Relaxed structures from a DFT study of these cases:
- TiCl4 adsorbed on a full inhibitor layer of acetylacetone (enol) (bound by Hacac → C5H7O2* + ½ H2; 3.4 per nm²) on bare TiN(100)
- the reaction TiCl4 → TiCl3* + Cl* at a full inhibitor layer of acetylacetone (enol) (bound by Hacac → C5H7O2* + ½ H2; 3.4 per nm²) on bare TiN(100)
- the reaction [C5H7O2]* + TiCl4 → Cl* + [C5H7O2]TiCl3* at a full inhibitor layer of acetylacetone (enol) (bound by Hacac → C5H7O2* + ½ H2; 3.4 per nm²) on bare TiN(100)
- TiCl4 adsorbed on a full inhibitor layer of acetylacetone (enol) (bound by Hacac → C5H7O2* + ½ H2; 3.4 per nm²), less one molecule per cell, on bare TiN(100)
- the reaction TiCl4 → TiCl3* + Cl* at a full inhibitor layer of acetylacetone (enol) (bound by Hacac → C5H7O2* + ½ H2; 3.4 per nm²), less one molecule per cell, on bare TiN(100)
- the reaction TiCl4 → TiCl4* (between the inhibitors) at a full inhibitor layer of acetylacetone (enol) (bound by Hacac → C5H7O2* + ½ H2; 3.4 per nm²), less one molecule per cell, on bare TiN(100)
- the reaction [C5H7O2]* + TiCl4 → Cl* + [C5H7O2]TiCl3* at a full inhibitor layer of acetylacetone (enol) (bound by Hacac → C5H7O2* + ½ H2; 3.4 per nm²), less one molecule per cell, on bare TiN(100)

They can include metastable forms and reference structures, such as a clean host or a free molecule. Learned potentials proposed many of the starting structures, and made any amorphous part.

A slab (C30Cl4H42N80O12Ti81), relaxed in r2SCAN+rVV10 with the first 80 atoms held:
249
Lattice="13.3585 0 0 0 13.3585 0 0 0 30" pbc="T T F"
N 0 0 6
N 6.679 0 6
Ti 4.676 0.668 6
Ti 11.355 0.668 6
N 2.672 1.336 6
N 9.351 1.336 6
Ti 0.668 2.004 6
Ti 7.347 2.004 6
N 5.343 2.672 6
N 12.023 2.672 6
Ti 3.34 3.34 6
Ti 10.019 3.34 6
N 1.336 4.008 6
N 8.015 4.008 6
Ti 6.011 4.676 6
Ti 12.691 4.676 6
N 4.008 5.343 6
N 10.687 5.343 6
Ti 2.004 6.011 6
Ti 8.683 6.011 6
N 0 6.679 6
N 6.679 6.679 6
Ti 4.676 7.347 6
Ti 11.355 7.347 6
N 2.672 8.015 6
N 9.351 8.015 6
Ti 0.668 8.683 6
Ti 7.347 8.683 6
N 5.343 9.351 6
N 12.023 9.351 6
Ti 3.34 10.019 6
Ti 10.019 10.019 6
N 1.336 10.687 6
N 8.015 10.687 6
Ti 6.011 11.355 6
Ti 12.691 11.355 6
N 4.008 12.023 6
N 10.687 12.023 6
Ti 2.004 12.691 6
Ti 8.683 12.691 6
Ti 0 0 8.112
Ti 6.679 0 8.112
N 4.676 0.668 8.112
N 11.355 0.668 8.112
Ti 2.672 1.336 8.112
Ti 9.351 1.336 8.112
N 0.668 2.004 8.112
N 7.347 2.004 8.112
Ti 5.343 2.672 8.112
Ti 12.023 2.672 8.112
N 3.34 3.34 8.112
N 10.019 3.34 8.112
Ti 1.336 4.008 8.112
Ti 8.015 4.008 8.112
N 6.011 4.676 8.112
N 12.691 4.676 8.112
Ti 4.008 5.343 8.112
Ti 10.687 5.343 8.112
N 2.004 6.011 8.112
N 8.683 6.011 8.112
Ti 0 6.679 8.112
Ti 6.679 6.679 8.112
N 4.676 7.347 8.112
N 11.355 7.347 8.112
Ti 2.672 8.015 8.112
Ti 9.351 8.015 8.112
N 0.668 8.683 8.112
N 7.347 8.683 8.112
Ti 5.343 9.351 8.112
Ti 12.023 9.351 8.112
N 3.34 10.019 8.112
N 10.019 10.019 8.112
Ti 1.336 10.687 8.112
Ti 8.015 10.687 8.112
N 6.011 11.355 8.112
N 12.691 11.355 8.112
Ti 4.008 12.023 8.112
Ti 10.687 12.023 8.112
N 2.004 12.691 8.112
N 8.683 12.691 8.112
N 6.675 0.004 10.245
Ti 11.344 0.645 10.234
Ti 4.633 0.663 10.218
Ti 0.702 1.982 10.229
Ti 7.366 2.011 10.24
N 5.34 2.671 10.228
N 12.023 2.669 10.243
Ti 3.306 3.323 10.226
Ti 9.979 3.335 10.226
Ti 6.048 4.676 10.22
Ti 12.725 4.682 10.213
N 4.008 5.336 10.235
N 10.686 5.339 10.238
Ti 1.978 6.017 10.21
Ti 8.658 6.016 10.224
Ti 4.677 7.353 10.215
Ti 11.347 7.352 10.223
N 2.678 8.014 10.246
Ti 0.69 8.672 10.216
Ti 7.378 8.672 10.223
N 5.343 9.353 10.237
N 12.022 9.359 10.243
Ti 3.307 10.038 10.219
Ti 9.993 10.044 10.231
Ti 6.023 11.35 10.231
Ti 12.709 11.371 10.247
Ti 2.007 12.694 10.241
Ti 8.705 12.683 10.229
N 0.001 0.001 10.263
N 2.672 1.331 10.279
N 9.354 1.332 10.258
N 1.333 4.003 10.263
N 8.013 4.009 10.273
N 6.674 6.684 10.255
N 13.349 6.685 10.25
N 9.357 8.017 10.259
N 1.33 10.688 10.279
N 8.011 10.689 10.269
N 4.01 12.018 10.263
N 10.697 12.019 10.276
Ti 5.345 2.678 12.226
Ti 12.018 2.67 12.208
Ti 4.009 5.353 12.201
Ti 10.689 5.35 12.21
Ti 5.342 9.352 12.213
Ti 12.017 9.353 12.218
Ti 6.678 13.345 12.225
N 4.694 0.668 12.302
N 11.369 0.683 12.301
N 0.672 2.023 12.298
N 3.341 3.35 12.321
N 10.031 3.352 12.336
N 5.985 4.677 12.318
N 12.659 4.671 12.311
N 2.009 5.994 12.265
N 8.693 6.008 12.299
N 4.679 7.343 12.292
N 11.35 7.347 12.309
N 0.659 8.684 12.28
N 7.336 8.692 12.294
N 3.354 10 12.294
N 10.034 10.017 12.309
N 12.698 11.339 12.345
N 6.011 11.355 12.338
N 2.016 12.685 12.293
N 8.663 12.693 12.302
Ti 9.329 1.356 12.4
N 7.329 1.994 12.355
Ti 1.325 4.023 12.435
Ti 8.007 4.025 12.447
Ti 6.675 6.682 12.407
Ti 13.357 6.687 12.393
Ti 2.677 7.993 12.382
Ti 9.35 8.01 12.42
Ti 8.018 10.674 12.447
Ti 3.992 12.02 12.409
Ti 10.676 12.038 12.445
Ti 0.017 13.35 12.413
Ti 1.343 10.637 12.489
Ti 2.696 1.348 12.593
H 5.698 2.61 14.306
O 6.627 6.741 14.345
O 13.312 6.778 14.327
O 2.728 7.804 14.287
O 9.48 1.248 14.353
O 3.031 1.34 14.423
O 7.894 4.125 14.449
O 1.135 4.168 14.39
O 9.372 7.985 14.36
O 1.491 10.411 14.434
O 8.09 10.615 14.407
O 3.988 11.979 14.362
O 10.647 12.061 14.415
Cl 0.198 0.148 14.699
H 4.221 3.59 14.747
H 11.706 2.991 14.902
C 4.871 2.766 15.036
H 10.065 3.58 15.183
C 10.319 1.447 15.295
C 4.074 1.519 15.276
C 4.636 12.363 15.395
C 10.801 2.85 15.512
C 0.63 4.186 15.562
C 7.464 4.206 15.646
C 6.47 6.515 15.584
C 13.101 6.531 15.554
C 2.728 7.901 15.552
C 9.343 8.17 15.616
C 1.929 10.281 15.628
C 8.449 10.528 15.625
C 11.031 12.461 15.559
C 4.816 0.352 15.727
H 5.969 10.742 15.678
H 12.487 10.953 15.807
H 5.408 3.087 15.924
H 3.914 6.146 15.864
H 5.219 8.218 15.895
H 11.912 8.274 15.891
C 10.867 0.411 16.041
H 7.809 2.122 16.016
H 10.417 6.353 15.988
H 2.093 12.367 15.978
H 7.763 12.533 15.961
H 1.745 2.474 16.072
C 13.305 5.274 16.13
H 0.036 2.245 16.213
C 6.775 5.296 16.197
C 2.429 9.098 16.198
C 8.988 9.379 16.222
C 5.191 11.266 16.238
H 5.71 0.538 16.322
H 2.223 5.975 16.276
C 3.067 6.664 16.32
C 0.833 2.97 16.397
C 6.005 7.67 16.416
C 12.693 7.701 16.395
H 4.4 10.536 16.412
C 11.716 11.438 16.408
H 11.112 3.03 16.541
C 9.679 6.989 16.479
H 0.198 8.363 16.493
H 6.842 8.363 16.542
C 1.86 11.463 16.533
C 8.232 11.721 16.513
C 7.759 3.056 16.575
H 8.779 6.388 16.62
H 10.994 10.666 16.687
H 11.431 0.67 16.927
H 0.849 11.605 16.912
H 9.179 12.084 16.912
H 8.73 3.208 17.053
H 6.517 5.209 17.245
H 13.038 5.169 17.174
H 5.575 11.626 17.188
H 2.596 9.127 17.268
H 9.104 9.423 17.299
H 12.149 11.873 17.306
H 7.023 2.983 17.376
H 3.283 6.865 17.367
H 5.657 7.361 17.399
H 12.363 7.407 17.389
H 2.52 11.347 17.389
H 7.622 11.457 17.376
Ti 3.829 1.402 17.478
H 0.866 3.199 17.46
H 10.039 7.291 17.461
Cl 3.826 3.607 17.968
Cl 1.98 0.609 18.4
Cl 5.541 0.739 18.827

A slab (C30Cl4H42N80O12Ti81), relaxed in r2SCAN+rVV10 with the first 80 atoms held:
249
Lattice="13.3585 0 0 0 13.3585 0 0 0 30" pbc="T T F"
N 0 0 6
N 6.679 0 6
Ti 4.676 0.668 6
Ti 11.355 0.668 6
N 2.672 1.336 6
N 9.351 1.336 6
Ti 0.668 2.004 6
Ti 7.347 2.004 6
N 5.343 2.672 6
N 12.023 2.672 6
Ti 3.34 3.34 6
Ti 10.019 3.34 6
N 1.336 4.008 6
N 8.015 4.008 6
Ti 6.011 4.676 6
Ti 12.691 4.676 6
N 4.008 5.343 6
N 10.687 5.343 6
Ti 2.004 6.011 6
Ti 8.683 6.011 6
N 0 6.679 6
N 6.679 6.679 6
Ti 4.676 7.347 6
Ti 11.355 7.347 6
N 2.672 8.015 6
N 9.351 8.015 6
Ti 0.668 8.683 6
Ti 7.347 8.683 6
N 5.343 9.351 6
N 12.023 9.351 6
Ti 3.34 10.019 6
Ti 10.019 10.019 6
N 1.336 10.687 6
N 8.015 10.687 6
Ti 6.011 11.355 6
Ti 12.691 11.355 6
N 4.008 12.023 6
N 10.687 12.023 6
Ti 2.004 12.691 6
Ti 8.683 12.691 6
Ti 0 0 8.112
Ti 6.679 0 8.112
N 4.676 0.668 8.112
N 11.355 0.668 8.112
Ti 2.672 1.336 8.112
Ti 9.351 1.336 8.112
N 0.668 2.004 8.112
N 7.347 2.004 8.112
Ti 5.343 2.672 8.112
Ti 12.023 2.672 8.112
N 3.34 3.34 8.112
N 10.019 3.34 8.112
Ti 1.336 4.008 8.112
Ti 8.015 4.008 8.112
N 6.011 4.676 8.112
N 12.691 4.676 8.112
Ti 4.008 5.343 8.112
Ti 10.687 5.343 8.112
N 2.004 6.011 8.112
N 8.683 6.011 8.112
Ti 0 6.679 8.112
Ti 6.679 6.679 8.112
N 4.676 7.347 8.112
N 11.355 7.347 8.112
Ti 2.672 8.015 8.112
Ti 9.351 8.015 8.112
N 0.668 8.683 8.112
N 7.347 8.683 8.112
Ti 5.343 9.351 8.112
Ti 12.023 9.351 8.112
N 3.34 10.019 8.112
N 10.019 10.019 8.112
Ti 1.336 10.687 8.112
Ti 8.015 10.687 8.112
N 6.011 11.355 8.112
N 12.691 11.355 8.112
Ti 4.008 12.023 8.112
Ti 10.687 12.023 8.112
N 2.004 12.691 8.112
N 8.683 12.691 8.112
N 6.675 0.004 10.246
Ti 11.343 0.646 10.235
Ti 4.631 0.663 10.217
Ti 0.703 1.984 10.231
Ti 7.367 2.008 10.239
N 5.34 2.67 10.233
N 12.024 2.669 10.244
Ti 3.304 3.322 10.227
Ti 9.98 3.334 10.226
Ti 6.047 4.676 10.22
Ti 12.725 4.682 10.212
N 4.009 5.335 10.236
N 10.686 5.339 10.237
Ti 1.98 6.017 10.207
Ti 8.657 6.016 10.223
N 13.349 6.686 10.246
Ti 4.678 7.351 10.217
Ti 11.345 7.352 10.22
N 2.679 8.015 10.246
Ti 0.692 8.675 10.213
Ti 7.377 8.671 10.223
N 5.343 9.353 10.238
N 12.022 9.36 10.242
Ti 3.308 10.038 10.219
Ti 9.992 10.044 10.23
Ti 6.025 11.35 10.234
Ti 12.709 11.372 10.246
Ti 2.006 12.696 10.24
Ti 8.705 12.683 10.229
N 0 0.002 10.262
N 2.671 1.332 10.277
N 9.354 1.332 10.26
N 1.333 4.005 10.263
N 8.013 4.008 10.271
N 6.674 6.683 10.256
N 9.356 8.017 10.258
N 1.33 10.69 10.278
N 8.011 10.688 10.27
N 4.01 12.018 10.262
N 10.697 12.019 10.276
Ti 5.341 2.673 12.227
Ti 12.018 2.671 12.211
Ti 10.688 5.349 12.209
Ti 4.011 5.351 12.204
Ti 5.343 9.351 12.215
Ti 12.017 9.355 12.217
Ti 6.682 13.345 12.225
N 4.691 0.672 12.306
N 11.368 0.682 12.3
N 0.671 2.026 12.305
N 3.339 3.348 12.329
N 10.032 3.351 12.337
N 5.984 4.674 12.32
N 12.658 4.676 12.311
N 2.01 5.998 12.257
N 8.693 6.005 12.296
N 4.681 7.342 12.295
N 11.349 7.348 12.302
N 0.662 8.688 12.272
N 7.336 8.69 12.295
N 3.356 9.999 12.296
N 10.034 10.015 12.307
N 12.698 11.339 12.346
N 6.011 11.355 12.342
N 2.011 12.686 12.292
N 8.662 12.692 12.305
Ti 9.332 1.356 12.405
N 7.327 1.993 12.358
Ti 1.323 4.033 12.437
Ti 8.007 4.02 12.445
Ti 6.676 6.679 12.411
Ti 13.354 6.692 12.381
Ti 2.679 7.991 12.385
Ti 9.353 8.008 12.417
Ti 3.99 12.023 12.403
Ti 10.674 12.037 12.448
Ti 0.015 13.347 12.408
Ti 1.345 10.634 12.49
Ti 8.019 10.671 12.453
Ti 2.689 1.351 12.615
O 13.298 6.852 14.31
O 2.733 7.77 14.292
O 3.963 12.02 14.344
O 9.496 1.25 14.36
O 2.981 1.313 14.442
H 5.489 2.713 14.382
O 7.894 4.11 14.435
O 1.136 4.251 14.382
O 6.636 6.722 14.354
O 9.376 7.972 14.351
O 1.509 10.391 14.434
O 8.11 10.6 14.415
O 10.645 12.047 14.416
Cl 0.176 0.142 14.7
H 4.002 3.594 14.905
H 11.782 2.922 14.965
C 4.7 2.798 15.165
H 10.146 3.573 15.187
C 10.333 1.429 15.308
C 3.973 1.502 15.358
C 4.626 12.368 15.38
C 10.847 2.818 15.538
C 0.616 4.279 15.549
C 13.074 6.613 15.534
H 6.031 10.806 15.531
C 7.432 4.156 15.621
C 6.471 6.478 15.589
C 2.74 7.875 15.556
C 9.35 8.141 15.609
C 1.961 10.262 15.623
C 8.475 10.504 15.632
C 11.033 12.44 15.562
C 4.751 0.347 15.779
H 12.527 10.967 15.785
H 7.671 2.051 15.913
H 0.772 2.18 15.855
H 3.91 6.11 15.874
H 5.226 8.18 15.927
H 11.873 8.348 15.862
H 2.005 12.357 15.943
H 5.249 3.105 16.046
H 10.472 6.357 15.982
H 7.879 12.539 15.968
C 10.861 0.384 16.056
C 13.267 5.354 16.108
C 5.229 11.236 16.135
C 6.751 5.243 16.186
C 2.459 9.08 16.196
C 9.006 9.348 16.224
H 4.47 10.458 16.236
H 2.216 5.965 16.305
C 3.073 6.64 16.334
H 5.595 0.546 16.443
C 0.905 3.108 16.412
C 6.02 7.629 16.435
C 12.663 7.788 16.367
C 11.743 11.42 16.394
C 7.69 2.965 16.507
H 8.802 6.303 16.515
C 9.682 6.946 16.451
H 6.859 8.322 16.548
H 0.163 8.459 16.451
C 1.9 11.447 16.526
C 8.267 11.692 16.531
H 11.129 2.987 16.578
H 1.963 3.169 16.692
H 11.042 10.626 16.663
H 11.434 0.637 16.938
H 8.688 3.044 16.947
H 0.926 11.511 17.01
H 9.202 11.989 17.003
H 12.988 5.243 17.148
H 5.591 11.527 17.114
H 6.48 5.141 17.23
H 6.977 2.908 17.33
H 0.321 3.097 17.33
H 2.637 9.118 17.264
H 9.126 9.388 17.301
H 2.646 11.383 17.318
H 7.585 11.443 17.344
H 12.169 11.854 17.297
H 3.301 6.853 17.377
H 5.688 7.317 17.422
H 12.342 7.503 17.366
Ti 3.561 1.115 17.538
H 9.973 7.223 17.463
Cl 1.522 0.641 18.286
Cl 4.052 3.162 18.332
Cl 4.892 13.258 18.932

A slab (C30Cl4H42N80O12Ti81), relaxed in r2SCAN+rVV10 with the first 80 atoms held:
249
Lattice="13.3585 0 0 0 13.3585 0 0 0 30" pbc="T T F"
N 0 0 6
N 6.679 0 6
Ti 4.676 0.668 6
Ti 11.355 0.668 6
N 2.672 1.336 6
N 9.351 1.336 6
Ti 0.668 2.004 6
Ti 7.347 2.004 6
N 5.343 2.672 6
N 12.023 2.672 6
Ti 3.34 3.34 6
Ti 10.019 3.34 6
N 1.336 4.008 6
N 8.015 4.008 6
Ti 6.011 4.676 6
Ti 12.691 4.676 6
N 4.008 5.343 6
N 10.687 5.343 6
Ti 2.004 6.011 6
Ti 8.683 6.011 6
N 0 6.679 6
N 6.679 6.679 6
Ti 4.676 7.347 6
Ti 11.355 7.347 6
N 2.672 8.015 6
N 9.351 8.015 6
Ti 0.668 8.683 6
Ti 7.347 8.683 6
N 5.343 9.351 6
N 12.023 9.351 6
Ti 3.34 10.019 6
Ti 10.019 10.019 6
N 1.336 10.687 6
N 8.015 10.687 6
Ti 6.011 11.355 6
Ti 12.691 11.355 6
N 4.008 12.023 6
N 10.687 12.023 6
Ti 2.004 12.691 6
Ti 8.683 12.691 6
Ti 0 0 8.112
Ti 6.679 0 8.112
N 4.676 0.668 8.112
N 11.355 0.668 8.112
Ti 2.672 1.336 8.112
Ti 9.351 1.336 8.112
N 0.668 2.004 8.112
N 7.347 2.004 8.112
Ti 5.343 2.672 8.112
Ti 12.023 2.672 8.112
N 3.34 3.34 8.112
N 10.019 3.34 8.112
Ti 1.336 4.008 8.112
Ti 8.015 4.008 8.112
N 6.011 4.676 8.112
N 12.691 4.676 8.112
Ti 4.008 5.343 8.112
Ti 10.687 5.343 8.112
N 2.004 6.011 8.112
N 8.683 6.011 8.112
Ti 0 6.679 8.112
Ti 6.679 6.679 8.112
N 4.676 7.347 8.112
N 11.355 7.347 8.112
Ti 2.672 8.015 8.112
Ti 9.351 8.015 8.112
N 0.668 8.683 8.112
N 7.347 8.683 8.112
Ti 5.343 9.351 8.112
Ti 12.023 9.351 8.112
N 3.34 10.019 8.112
N 10.019 10.019 8.112
Ti 1.336 10.687 8.112
Ti 8.015 10.687 8.112
N 6.011 11.355 8.112
N 12.691 11.355 8.112
Ti 4.008 12.023 8.112
Ti 10.687 12.023 8.112
N 2.004 12.691 8.112
N 8.683 12.691 8.112
N 0.001 0 10.227
Ti 4.663 0.678 10.244
Ti 11.321 0.658 10.212
Ti 0.696 2.011 10.215
Ti 7.352 1.981 10.242
N 12.025 2.67 10.219
Ti 10.002 3.317 10.226
N 8.013 4 10.231
Ti 6.008 4.662 10.221
Ti 12.72 4.689 10.213
N 10.686 5.338 10.23
Ti 2.002 6.017 10.242
Ti 8.666 6.026 10.207
N 6.674 6.681 10.249
Ti 4.662 7.331 10.24
Ti 11.351 7.353 10.222
Ti 0.703 8.668 10.223
Ti 7.372 8.685 10.221
N 12.023 9.35 10.233
N 5.346 9.354 10.244
Ti 3.319 10.03 10.229
Ti 9.982 10.034 10.219
Ti 12.702 11.343 10.215
Ti 6.03 11.383 10.25
N 10.687 12.016 10.25
Ti 2.032 12.684 10.221
Ti 8.683 12.694 10.249
N 6.676 0.007 10.274
N 2.675 1.339 10.277
N 9.348 1.328 10.282
N 5.337 2.672 10.268
Ti 3.329 3.348 10.259
N 1.341 4.015 10.264
N 4.007 5.34 10.261
N 13.357 6.685 10.255
N 2.68 8.014 10.272
N 9.356 8.017 10.254
N 1.335 10.686 10.258
N 8.007 10.694 10.282
N 4.02 12.022 10.266
Ti 12.016 2.675 12.203
Ti 10.677 5.352 12.208
Ti 5.343 9.337 12.217
Ti 12.03 9.345 12.21
Ti 13.349 13.344 12.194
N 4.66 0.688 12.308
N 11.389 0.663 12.303
N 0.65 1.998 12.292
N 7.359 2.022 12.293
N 10.044 3.338 12.334
Ti 8.028 3.961 12.287
N 6.02 4.668 12.256
N 12.657 4.68 12.277
N 2.012 6.012 12.327
N 8.699 5.995 12.293
N 11.346 7.344 12.311
N 4.681 7.368 12.317
N 0.65 8.693 12.295
N 7.337 8.684 12.301
N 3.351 10.009 12.31
N 10.028 10.003 12.29
N 12.7 11.35 12.296
N 6.02 11.351 12.336
N 1.985 12.689 12.288
N 8.684 12.694 12.323
Ti 6.695 0.052 12.404
Ti 5.29 2.699 12.395
N 3.316 3.352 12.367
Ti 1.335 4.009 12.388
Ti 4.028 5.393 12.369
Ti 6.746 6.654 12.361
Ti 13.352 6.675 12.394
Ti 9.364 8.022 12.414
Ti 1.337 10.698 12.428
Ti 4.015 12.022 12.42
Ti 10.696 12.003 12.38
Ti 2.638 1.317 12.466
Ti 9.419 1.313 12.499
Ti 2.638 8.03 12.453
Ti 8.009 10.687 12.489
O 6.663 6.468 14.318
O 10.772 11.917 14.285
O 4.011 12.027 14.321
O 5.18 2.978 14.406
O 0.881 4.175 14.369
O 13.197 6.834 14.382
O 2.455 8.008 14.413
O 9.29 7.993 14.35
O 1.288 10.732 14.387
O 2.429 1.163 14.453
O 9.699 1.211 14.498
H 11.598 2.59 14.465
O 8.021 10.631 14.463
H 13.25 1.869 14.637
H 4.971 8.58 14.711
Cl 6.705 0.492 14.779
Cl 8.141 3.903 14.769
C 4.553 5.443 14.767
C 5.483 6.5 14.821
C 12.553 2.609 15.018
C 13.142 3.988 14.989
C 4.744 4.034 15.219
H 3.609 5.791 15.163
C 12.594 6.37 15.403
C 5.17 7.811 15.469
C 8.84 7.939 15.541
C 10.857 12.007 15.544
H 2.68 3.625 15.571
C 1.995 8.068 15.598
C 1.217 10.466 15.628
C 4.046 12.212 15.575
C 2.55 0.857 15.685
C 10.016 1.001 15.713
C 12.441 5.002 15.651
C 7.998 10.307 15.698
H 1.799 5.946 15.84
H 9.732 6.019 15.822
H 11.255 7.949 15.829
H 12.055 10.267 15.791
H 5.452 10.641 15.85
H 12.251 2.333 16.028
Ti 6.341 3.008 15.952
H 6.07 8.12 16
H 0.119 12.26 16.017
C 3.619 3.632 16.127
H 4.33 7.792 16.148
C 8.255 9.022 16.194
C 1.514 9.231 16.205
H 10.357 10.054 16.156
C 10.602 13.19 16.23
C 3.436 13.279 16.223
H 8.05 6.144 16.321
C 9.005 6.669 16.302
C 12.027 7.379 16.344
C 11.196 10.744 16.263
H 1.332 2.495 16.408
H 9.886 3.061 16.354
H 11.716 4.704 16.4
C 4.637 11.111 16.395
H 7.113 12.16 16.365
H 3.788 2.641 16.548
C 1.996 6.824 16.453
C 0.763 11.558 16.548
H 12.811 8.093 16.598
H 3.866 10.35 16.556
H 0.683 0.887 16.712
C 1.6 1.481 16.679
C 9.733 2.06 16.745
C 7.758 11.368 16.729
H 1.637 12.103 16.901
H 3.55 4.336 16.957
H 2.958 6.683 16.952
H 8.714 11.841 16.968
H 8.685 1.984 17.062
H 1.242 6.893 17.235
H 11.619 6.932 17.247
H 9.281 6.857 17.34
H 8.072 8.883 17.253
H 1.304 9.152 17.265
H 11.385 10.895 17.324
H 10.755 13.169 17.301
H 3.513 13.271 17.302
H 0.244 11.161 17.417
H 4.984 11.47 17.362
Cl 6.551 4.696 17.528
H 10.341 1.905 17.636
H 7.366 10.934 17.648
H 2.032 1.476 17.679
Cl 6.046 1.515 17.698
